Relaxed structures: amorphous Si79B16Ti5 oxide

A learned potential made each cell by melting and quenching, and DFT then relaxed it at 0 K.

A cell of the glass, with its volume free (B6O67Si27Ti2), relaxed in r2SCAN+rVV10:
102
Lattice="11.0961 0 0 0 11.0961 0 0 0 11.0961" pbc="T T T"
O 7.868 0.162 0.117
B 8.993 7.323 0.164
O 1.432 7.98 0.17
O 6.815 2.586 0.331
Si 1.98 6.475 0.268
B 0.903 9.224 0.301
O 5.142 4.568 0.431
Si 5.07 6.179 0.489
O 3.532 6.613 0.59
O 10.061 6.718 0.749
O 9.999 4.139 0.756
O 8.346 8.314 0.844
O 4.903 9.218 1.009
Si 4.274 10.709 0.971
Si 6.969 1.14 1.059
O 5.48 0.619 1.273
O 1.155 5.583 1.357
Si 10.649 5.42 1.526
O 0.391 9.678 1.492
O 5.678 6.85 1.832
O 3.225 10.907 2.209
Si 5.422 8.385 2.304
O 7.643 1.257 2.496
Si 8.275 8.18 2.466
O 6.876 8.935 2.831
O 8.071 6.626 2.899
Si 0.199 9.106 2.993
O 10.31 5.425 3.121
O 9.737 8.587 3.101
O 1.448 1.362 3.263
O 1.453 8.08 3.261
O 4.224 8.578 3.378
Si 2.913 0.666 3.567
O 9.894 1.326 3.682
O 4.077 1.794 3.71
O 3.402 6.222 3.752
Si 8.312 1.029 3.917
Si 2.92 7.769 3.926
Si 8.98 5.854 3.981
O 0.246 10.273 4.118
Si 0.235 0.791 4.167
O 4.691 3.966 4.287
B 4.077 2.799 4.62
O 8.298 4.532 4.568
O 8.061 10.671 4.555
Si 4.328 5.446 4.853
O 7.705 2.071 4.985
O 2.735 11.06 5.028
O 9.061 6.868 5.254
O 5.668 6.171 5.369
O 2.779 8.103 5.481
O 0.455 1.425 5.687
Si 8.373 3.359 5.661
O 6.532 8.768 5.657
O 3.4 2.661 5.846
O 1.027 3.75 5.824
B 0.089 2.77 5.876
B 9.701 7.898 5.898
Si 7.695 9.873 5.917
O 9.9 3.096 6.109
O 3.274 5.242 6.092
O 11.007 7.685 6.245
O 9.064 9.045 6.277
Si 2.511 3.888 6.481
Ti 6.182 7.369 6.726
Ti 2.314 0.094 6.907
O 7.556 3.657 7.003
Si 3.182 8.246 7.023
O 7.178 10.915 7.02
O 4.543 7.488 7.401
O 3.351 9.816 7.357
Si 0.427 7.349 7.742
O 0.751 10.57 7.685
O 1.999 7.628 7.906
O 0.192 5.771 8.045
B 6.757 0.47 8.139
O 2.245 3.939 8.065
O 7.167 5.918 8.119
O 2.991 1.139 8.252
O 6.919 8.308 8.286
Si 7.458 4.323 8.447
O 5.472 0.445 8.594
O 10.743 8.348 8.748
O 7.695 1.218 8.825
Si 1.138 4.763 8.917
Si 11.068 9.938 8.965
O 6.139 3.831 9.195
Si 7.109 7.109 9.311
O 9.641 10.638 9.269
Si 4.137 0.937 9.392
O 8.734 4.162 9.418
O 0.2 3.67 9.614
Si 8.742 0.685 9.943
O 1.904 5.675 9.977
O 8.538 6.948 10.045
O 4.391 2.319 10.228
O 5.888 6.779 10.313
O 0.847 10.062 10.322
Si 9.881 3.491 10.359
O 9.637 1.912 10.478
Si 5.601 3.311 10.622
O 3.711 10.969 10.564

A cell of the glass, with its volume free (B6O67Si28Ti), relaxed in r2SCAN+rVV10:
102
Lattice="11.5596 0 0 0 11.5596 0 0 0 11.5596" pbc="T T T"
B 8.717 2.086 0.013
Si 7.884 9.839 0.013
Si 5.993 1.703 0.596
O 9.781 1.52 0.677
O 7.509 2.229 0.652
O 6.737 9.142 0.934
O 8.862 10.678 0.984
O 5.868 0.131 1.067
O 3.458 6.019 1.075
Si 8.953 6.231 1.137
O 1.887 9.826 1.129
O 11.456 11.074 1.247
O 4.97 2.592 1.424
Si 9.992 0.151 1.527
O 10.532 6.423 1.479
O 8.396 4.877 1.825
B 0.714 10.111 1.782
O 8.179 7.379 1.96
Si 6.83 8.212 2.245
O 5.436 7.406 2.321
Si 4.441 6.155 2.362
O 5.341 4.821 2.636
O 1.049 5.278 2.622
Si 4.619 3.364 2.775
O 3.022 3.62 2.879
Si 11.216 6.011 2.9
O 0.367 9.446 2.921
O 9.914 0.43 3.127
Si 8.69 4.639 3.402
Si 2.297 4.909 3.545
O 10.288 4.874 3.596
O 3.345 6.171 3.564
O 7.065 8.956 3.649
O 8.039 3.196 3.67
O 11.455 7.305 3.853
B 0.422 8.573 3.967
O 5.042 2.545 4.111
O 8.08 5.666 4.506
Si 9.426 0.106 4.633
O 9.217 10.067 4.765
O 8.017 0.902 4.882
Si 7.866 9.21 5.028
Si 7.973 2.5 5.122
O 1.924 4.584 5.096
O 0.963 8.988 5.156
O 4.23 11.027 5.621
Si 5.118 2.902 5.697
O 10.401 0.649 5.833
O 8.254 7.868 5.822
O 9.326 2.992 5.881
O 6.917 10.151 5.938
O 6.703 2.942 6.019
O 4.416 4.323 5.98
Si 8.49 6.272 5.955
O 3.145 6.573 6.204
Si 2.966 4.981 6.282
O 4.965 8.546 6.274
Si 5.383 10.098 6.37
O 9.997 5.999 6.513
O 4.409 1.862 6.697
Si 10.138 1.935 6.812
Si 1.047 8.954 6.769
Si 4.034 0.339 7.025
O 7.477 5.633 7.03
Si 3.808 7.744 7.058
O 2.576 8.764 7.339
O 11.507 2.587 7.389
O 0.118 7.8 7.368
O 0.569 10.371 7.389
O 2.432 4.572 7.735
O 2.65 0.339 7.816
Si 10.741 6.59 7.836
O 5.162 10.943 7.79
B 7.314 4.726 8.04
O 9.196 1.659 8.126
O 4.546 7.101 8.335
O 8.261 3.822 8.389
Si 1.332 11.253 8.511
B 0.486 2.248 8.62
O 0.124 5.542 8.632
O 6.154 4.883 8.763
O 9.579 7.131 8.828
O 0.454 0.943 9.022
B 8.721 2.662 8.959
Si 1.461 4.71 9.024
Si 5.663 6.359 9.241
O 1.025 3.198 9.429
O 6.977 7.301 9.432
O 1.652 10.322 9.792
Si 8.499 7.362 9.989
O 8.859 2.539 10.3
O 2.292 5.345 10.263
O 7.003 10.672 10.488
O 5.49 1.328 10.609
O 4.881 6.111 10.621
O 8.768 8.775 10.73
O 2.83 7.83 10.804
O 4.297 10.365 10.834
Si 5.591 11.281 11.029
O 8.679 6.201 11.117
Si 3.332 6.312 11.054
Ti 2.671 9.601 11.072

A cell of the glass, with its volume free (B4O64Si27Ti2), relaxed in r2SCAN+rVV10:
97
Lattice="11.4518 0 0 0 11.4518 0 0 0 11.4518" pbc="T T T"
O 9.908 3.96 0.012
O 3.056 1.365 0.055
O 7.785 2.485 0.067
O 10 1.207 0.226
O 10.9 8.799 0.257
Si 4.624 1.273 0.508
Si 2.279 2.713 0.47
Si 6.024 5.803 0.467
Si 9.287 2.602 0.628
O 7.24 6.836 0.837
B 8.358 6.497 1.552
Si 10.199 8.73 1.705
O 5.553 4.973 1.778
O 9.34 7.376 1.813
O 2.51 2.95 2.049
O 8.466 5.234 2.04
O 4.61 1.339 2.131
O 9.164 9.949 2.064
O 9.276 2.756 2.237
O 11.28 8.676 2.93
Si 3.631 2.289 3.043
Si 8.656 4.008 3.06
Si 5.74 4.455 3.307
B 8.566 9.909 3.313
O 7.301 10.375 3.509
O 7.145 3.676 3.558
O 4.517 3.469 3.681
O 2.853 1.484 4.207
O 9.66 4.372 4.256
O 5.698 5.724 4.296
O 5.234 8.31 4.296
Si 10.619 8.47 4.413
O 9.224 9.327 4.39
O 10.277 6.915 4.627
Ti 5.941 9.94 4.642
O 4.577 11.096 4.606
O 3.267 6.581 5.001
Si 4.867 6.908 5.01
O 0.654 5.042 5.097
Si 10.523 5.41 5.14
Si 3.251 0.299 5.244
O 2.069 10.66 5.409
O 0.127 8.948 5.607
Ti 2.182 5.496 5.974
O 6.466 10.013 6.352
O 3.254 4.114 6.487
O 5.356 7.004 6.544
Si 1.121 9.877 6.46
O 3.551 0.88 6.718
O 5.699 2.936 6.732
O 9.984 5.322 6.659
O 8.279 3.34 7.029
O 7.337 0.888 7.219
O 0.26 10.947 7.329
O 1.623 6.403 7.419
Si 7.038 2.437 7.524
Si 4.457 3.682 7.485
Si 8.756 4.799 7.544
O 7.513 5.832 7.504
O 1.991 8.982 7.504
Si 7.129 10.784 7.608
Si 5.998 6.27 7.823
O 8.511 10.015 7.934
O 5.066 4.993 8.212
Si 3.228 1.203 8.268
Si 1.904 7.641 8.436
O 1.638 1.397 8.494
Si 0.341 0.464 8.617
O 3.898 2.634 8.598
O 10.386 1.278 8.934
O 6.232 10.684 8.942
O 6.791 2.68 9.114
O 9.267 4.659 9.058
O 5.93 7.316 9.052
B 9.089 9.768 9.139
O 3.283 7.313 9.191
O 3.765 11.435 9.175
O 9.742 8.591 9.304
O 0.765 7.828 9.563
O 0.397 4.604 9.804
Si 4.977 10.67 9.935
Si 4.641 7.615 10.002
O 0.231 11.103 10.061
Si 10.302 4.916 10.242
O 9.042 10.714 10.152
Si 10.205 0.369 10.336
Si 10.808 7.938 10.328
O 4.598 9.178 10.371
Si 6.615 3.152 10.645
B 1.188 3.861 10.596
O 10.265 6.46 10.708
O 6.583 4.764 10.794
O 2.518 4.061 10.956
O 5.26 2.606 11.321
O 0.753 2.724 11.326
O 4.807 6.693 11.324
O 5.313 11.424 11.334

A cell of the glass, with its volume free (B6O67Si27Ti2), relaxed in r2SCAN+rVV10:
102
Lattice="11.0195 0 0 0 11.0195 0 0 0 11.0195" pbc="T T T"
O 4.402 6.708 0.011
O 1.426 7.491 0.039
O 8.006 8.998 0.048
O 10.508 9.16 0.208
O 9.334 6.787 0.322
O 1.341 4.333 0.385
O 3.409 8.976 0.419
Si 10.319 10.74 0.572
O 6.873 0.126 0.846
O 0.738 0.464 0.799
O 3.157 2.674 1.053
Si 0.018 3.664 1.059
O 5.1 4.496 1.119
O 5.779 8.663 1.052
Si 2.183 8.301 1.238
Si 7.063 9.593 1.222
Si 5.95 3.151 1.391
O 10.059 4.748 1.672
B 3.8 1.753 1.813
Si 9.594 6.26 1.814
O 9.605 10.912 2.036
O 1.547 9.52 2.125
Si 1.612 0.111 2.157
O 3.156 0.61 2.163
O 5.081 2.041 2.223
O 7.188 3.763 2.192
O 0.37 2.749 2.326
O 2.35 7.235 2.468
O 10.707 7.166 2.535
O 8.225 6.225 2.662
O 7.531 9.683 2.778
Si 7.39 4.979 3.27
Si 8.572 10.831 3.314
Si 1.037 6.985 3.41
O 0.98 0.674 3.565
O 8.057 1.351 3.559
Si 0.528 2.221 3.847
O 6.04 5.709 3.835
O 1.147 5.463 3.908
O 8.309 4.106 4.304
Si 8.559 2.519 4.6
O 10.172 2.297 4.716
O 1.649 3.082 4.651
O 0.829 7.957 4.672
O 9.049 10.337 4.793
Si 1.856 4.639 5.105
O 3.432 5.062 5.212
Ti 5.08 5.812 5.412
B 1.082 8.972 5.536
O 2.396 9.214 5.819
O 3.287 0.38 6.044
O 7.706 2.322 5.98
O 6.137 4.591 6.068
O 0.068 9.614 6.185
O 5.093 2.323 6.309
Si 9.469 9.767 6.261
B 3.327 10.062 6.328
O 1.118 5.052 6.476
Si 6.46 3.119 6.642
O 8.717 8.344 6.552
O 5.081 7.116 6.777
Si 3.798 1.628 6.94
O 10.076 6.18 6.942
O 4.316 9.581 7.141
O 2.498 2.59 7.197
B 0.324 5.794 7.294
O 9.067 10.698 7.546
Si 8.968 7.16 7.636
O 7.667 6.225 7.916
Si 4.502 8.147 7.902
O 6.804 3.533 8.166
O 0.921 0.718 8.28
O 4.331 1.177 8.392
Si 1.407 2.282 8.366
O 0.184 3.346 8.422
O 0.763 6.234 8.516
O 3.094 7.576 8.464
O 9.058 2.064 8.597
Si 7.409 4.894 8.83
O 0.95 9.389 8.776
B 1.534 10.617 8.812
Si 8.726 0.527 8.884
O 9.426 7.91 9.03
O 7.134 0.474 9.251
Ti 1.497 7.694 9.26
O 5.269 8.507 9.341
B 3.906 0.413 9.425
Si 9.855 3.224 9.35
O 8.901 4.53 9.381
O 2.775 10.683 9.403
O 2.15 2.374 9.786
O 6.308 5.315 9.931
O 3.683 4.425 10.032
O 9.545 0.228 10.262
O 4.749 0.362 10.5
Si 6.294 0.887 10.575
Si 9.332 8.214 10.623
Si 4.909 5.236 10.731
Si 2.606 3.502 10.825
O 10.268 2.874 10.882
Si 4.758 8.265 10.892
O 6.377 2.466 10.983

A cell of the glass, with its volume free (B6O67Si27Ti2), relaxed in r2SCAN+rVV10:
102
Lattice="11.54 0 0 0 11.54 0 0 0 11.54" pbc="T T T"
O 3.379 1.405 0.145
O 7.977 3.93 0.077
B 8.208 5.275 0.186
O 5.504 3.038 0.314
O 1.834 6.819 0.44
O 5.224 7.036 0.358
O 0.196 4.482 0.539
Si 4.224 2.421 1.093
O 9.12 5.639 1.126
Si 7.313 9.991 1.219
Si 10.129 11.28 1.217
O 7.191 8.41 1.403
O 3.219 3.568 1.588
O 8.848 10.486 1.644
Si 6.096 7.229 1.699
O 6.628 5.739 2.025
Si 1.711 7.013 2.022
O 6.236 10.86 2.058
O 10.911 0.668 2.175
O 4.865 1.576 2.323
O 0.195 7.48 2.447
Si 9.15 5.518 2.734
O 2.615 8.226 2.663
O 2.048 5.622 2.824
Si 6.054 0.679 2.926
Si 2.376 4.051 2.895
O 7.531 1.404 2.982
B 6.717 4.82 3.053
O 5.377 7.644 3.056
O 1.096 3.056 3.16
O 9.179 7.099 3.288
O 8.012 4.543 3.412
O 10.634 5.241 3.405
Ti 11.427 1.808 3.596
O 5.61 4.26 3.571
Si 10.792 6.887 3.607
Si 2.916 8.916 4.091
O 4.374 9.655 4.131
O 9.772 2.244 4.157
O 3.358 3.765 4.156
O 7.122 9.362 4.158
Si 5.667 8.681 4.261
Si 8.437 1.354 4.363
B 4.683 3.652 4.384
O 5.671 0.463 4.485
O 1.869 10.079 4.473
O 8.834 11.321 4.645
O 0.438 0.637 4.811
O 11.269 7.476 5.019
O 2.954 7.777 5.262
Si 8.131 9.987 5.271
O 5.053 2.851 5.439
O 7.532 1.889 5.6
O 5.565 7.852 5.646
Si 1.046 10.883 5.597
Si 5.936 1.538 5.695
O 9.184 8.878 5.744
O 4.255 5.602 6.079
Si 4.165 7.202 6.178
Si 10.69 8.468 6.16
O 11.494 9.872 6.21
O 7.218 10.37 6.522
O 1.876 11.469 6.858
O 5.571 0.8 7.083
B 4.194 4.68 7.098
O 2.994 4.148 7.419
O 10.803 7.663 7.542
O 5.358 4.345 7.734
O 3.981 7.634 7.715
Si 6.307 11.002 7.664
O 5.202 9.946 8.168
Si 1.578 0.578 8.315
O 1.441 2.186 8.257
Si 2.46 3.38 8.747
Si 4.644 8.584 8.838
O 7.337 11.425 8.847
B 5.713 4.275 9.033
O 0.246 11.44 8.967
Si 11.338 7.734 9.072
O 1.425 8.077 9.068
O 2.811 0.198 9.301
O 3.766 2.601 9.396
O 6.567 3.289 9.449
O 5.903 7.81 9.517
O 10.634 9.103 9.675
O 1.837 4.415 9.76
O 5.295 5.26 9.909
O 11.083 6.433 9.94
B 2.129 8.887 9.93
O 3.495 8.916 9.932
Si 3.798 1.155 10.136
Si 0.001 10.346 10.13
O 5.245 0.462 10.209
Si 6.817 0.159 10.34
Si 6.003 6.562 10.542
O 1.416 9.794 10.716
O 7.547 6.204 10.938
Si 6.879 2.948 11.004
Ti 0.868 5.487 10.968
O 7.51 1.437 11.069
O 7.142 10.38 11.209
O 10.71 11.102 11.328

A cell of the glass, with its volume free (B6O67Si28Ti), relaxed in r2SCAN+rVV10:
102
Lattice="11.5041 0 0 0 11.5041 0 0 0 11.5041" pbc="T T T"
Si 5.343 7.561 0.123
O 8.155 2.805 0.236
O 7.908 0.218 0.286
O 6.883 7.361 0.534
Si 8.414 7.836 0.557
O 4.703 3.895 0.833
O 1.136 3.146 1.084
Si 7.699 1.564 1.184
O 10.082 10.651 1.196
B 2.111 2.306 1.266
O 3.06 1.549 1.389
Si 11.389 4.149 1.398
Si 1.593 6.471 1.478
O 4.456 7.885 1.451
O 6.145 1.761 1.616
O 3.007 5.837 1.977
Si 5.476 3.18 2.056
O 0.424 5.514 2.055
O 1.431 7.963 2.051
O 8.9 8.076 2.083
O 0.945 10.266 2.124
O 6.804 4.078 2.443
Si 11.032 10.93 2.438
O 8.621 1.534 2.521
O 10.389 3.484 2.456
Si 4.205 6.751 2.598
O 11.193 1.015 2.692
B 1.474 9.167 2.693
B 6.806 5.378 2.829
O 5.651 6.105 2.792
Si 10.027 2.065 3.125
O 7.99 5.909 3.237
O 4.572 3.213 3.397
Si 8.744 7.311 3.497
O 10.331 10.23 3.726
O 3.663 7.279 4.02
O 1.972 9.284 3.957
O 10.187 7.018 4.16
O 7.913 8.234 4.54
O 10.014 2.176 4.736
B 4.833 3.56 4.693
Si 2.445 7.991 4.808
O 1.162 7.02 5.027
O 5.131 4.868 5.052
Si 10.371 10.29 5.336
Si 11.125 7.341 5.43
O 4.816 2.592 5.653
O 11.23 0.064 5.814
O 5.615 8.58 5.802
Si 7.132 8.025 5.933
O 10.971 8.894 5.886
O 8.886 10.563 5.925
Si 10.694 1.57 6.091
O 7.033 6.42 6.242
O 2.997 8.483 6.233
O 0.529 2.364 6.522
Si 5.685 5.522 6.454
O 10.696 6.423 6.693
O 6.902 1.761 6.939
Si 4.444 8.163 6.851
Si 5.583 2.671 7.082
O 4.599 6.547 7.106
B 8.212 10.185 7.062
O 7.806 8.873 7.159
O 9.571 1.624 7.258
B 0.983 3.323 7.362
O 5.989 4.232 7.383
O 2.297 3.375 7.736
O 0.105 4.263 7.823
Si 8.124 1.252 7.876
Si 11.479 5.851 7.982
O 7.952 11.127 8.024
O 4.638 9.058 8.163
O 4.592 2.182 8.26
O 1.339 6.674 8.264
O 1.018 11.106 8.755
Si 3.263 2.847 8.918
O 7.932 2.033 9.276
O 10.714 6.151 9.397
Si 4.059 9.335 9.634
O 2.454 1.724 9.754
O 8.721 4.527 9.826
O 3.594 10.878 9.791
Si 2.17 0.148 9.851
O 3.67 4.062 9.905
Ti 1.229 7.532 9.896
O 2.756 8.419 9.889
Si 0.091 10.537 10.018
O 0.037 8.917 10.059
O 10.071 11.104 10.175
Si 7.752 3.304 10.255
O 6.258 3.906 10.252
Si 9.839 5.424 10.557
O 5.197 8.85 10.67
Si 4.893 4.525 10.862
O 4.892 6.15 10.935
O 1.17 11.222 11.094
O 8.541 9.197 11.207
O 1.433 6.49 11.373
Si 9.105 10.692 11.439
O 10.723 4.429 11.468
O 9.283 6.626 11.455
